Relaxed structures: β-Al1.25Ga0.75O3/β-AlIn0.25Ga0.75O3 on β-AlIn0.25Ga0.75O3(010)

Each layer is strained to the substrate's lattice, and an alloy is one ordered cell. In a superlattice, the layers' middles were held while the interfaces relaxed.

A superlattice of the two layers (Al33Ga20In3O84), relaxed in r2SCAN:
140
Lattice="5.767 0 0 -2.8393 11.8784 0 0 0 20.7479" pbc="T T T"
Al 2.949 4.004 0.033
Al 1.374 1.832 1.427
O 1.584 3.816 1.449
Ga 0.002 4.872 1.436
Ga 2.916 7.015 1.436
O -1.22 7.89 1.446
O 1.334 8.058 1.432
Al 1.536 10.031 1.429
O -1.338 11.83 1.362
O 4.266 0.055 1.456
O 4.138 4.006 1.473
Al 4.338 1.061 2.911
O 0.18 1.851 2.894
O 2.787 2.04 2.901
Al 2.956 4.012 2.921
O 2.841 5.911 2.904
O 0.08 5.963 2.91
Al -0.025 7.853 2.91
O 0.181 9.813 2.912
O 2.703 9.984 2.906
Ga -1.419 10.811 2.887
O 1.509 0.012 4.374
O 4.277 0.064 4.374
Al 1.375 1.876 4.374
O 1.593 3.824 4.374
O 4.145 3.992 4.374
Ga 0.007 4.854 4.374
Ga 2.924 7.017 4.374
O -1.212 7.888 4.374
O 1.333 8.037 4.374
Al 1.527 10.028 4.374
Al 4.337 1.073 5.832
O 0.169 1.88 5.832
O 2.788 2.052 5.832
Al 2.962 4.013 5.832
O 2.851 5.906 5.832
O 0.082 5.961 5.832
Al -0.018 7.843 5.832
O 0.184 9.813 5.832
O 2.704 9.973 5.832
Ga -1.421 10.798 5.832
O 4.276 0.054 7.277
Al 1.373 1.85 7.299
O 1.591 3.821 7.283
O 4.146 4.001 7.262
Ga 0.007 4.868 7.299
Ga 2.922 7.016 7.296
O -1.217 7.891 7.289
O 1.334 8.041 7.29
Al 1.529 10.025 7.294
O -1.33 11.868 7.312
Al 4.328 1.047 8.739
Al 2.955 4.005 8.694
O 0.103 6.01 8.737
Al -0.019 7.878 8.744
O 0.182 9.81 8.743
O 0.173 1.806 8.76
O 2.783 2.019 8.753
O 2.854 5.931 8.785
O 2.705 9.945 8.762
Ga -1.427 10.785 8.79
O 4.255 3.968 10.02
O 1.532 3.786 10.084
Al 1.338 1.798 10.23
Ga 0.041 4.916 10.198
Ga 2.937 7.112 10.206
O -1.186 7.929 10.222
O 1.329 8.08 10.24
Al 1.533 10.013 10.244
O 1.415 11.873 10.156
O -1.371 11.802 10.315
Ga 4.309 0.986 11.7
O 0.172 1.833 11.721
O 2.67 1.894 11.73
In 2.984 4.052 11.663
O 0.104 5.999 11.698
Al -0.014 7.906 11.706
O 0.139 9.845 11.701
O 2.735 9.986 11.725
O 2.88 6.149 11.753
Al -1.429 10.778 11.752
Al 1.312 1.752 13.225
O 1.466 3.758 13.203
O 4.364 3.932 13.202
Ga 0.069 4.977 13.226
Ga 2.958 7.218 13.226
O -1.148 7.97 13.216
O 1.325 8.12 13.218
Al 1.544 10.007 13.223
O -1.397 11.733 13.237
O 1.402 11.826 13.208
Ga 4.295 0.975 14.724
O 0.178 1.761 14.724
O 2.657 1.869 14.724
In 2.957 4.051 14.724
O 0.135 6.052 14.724
O 2.898 6.174 14.724
Al -0.007 7.94 14.724
O 0.142 9.848 14.724
O 2.74 9.961 14.724
Al -1.431 10.77 14.724
Al 1.305 1.726 16.23
O 1.45 3.753 16.23
O 4.367 3.938 16.23
Ga 0.063 4.992 16.23
Ga 2.959 7.216 16.23
O -1.15 7.971 16.23
O 1.329 8.121 16.23
Al 1.546 10.006 16.23
O -1.397 11.717 16.23
O 1.402 11.82 16.23
O 0.176 1.802 17.744
O 2.665 1.878 17.73
O 2.876 6.146 17.706
O 2.728 9.994 17.739
Al -1.431 10.777 17.73
Ga 4.306 0.967 17.754
In 2.977 4.04 17.784
O 0.102 6.003 17.767
Al -0.019 7.912 17.755
O 0.137 9.842 17.759
Al 1.336 1.776 19.244
O -1.191 7.926 19.244
O 1.33 8.092 19.24
Al 1.54 10.018 19.237
O -1.375 11.756 19.209
Ga 0.037 4.917 19.274
Ga 2.932 7.103 19.261
O 1.406 11.875 19.31
O 1.528 3.781 19.376
O 4.243 3.975 19.44
Al 4.324 1.043 20.735
O 0.169 1.801 20.711
O 2.779 2.015 20.718
O 2.847 5.933 20.69
O 0.097 6.012 20.738
Al -0.027 7.889 20.731
O 0.135 9.836 20.732
O 2.74 9.997 20.714
Al -1.426 10.788 20.687
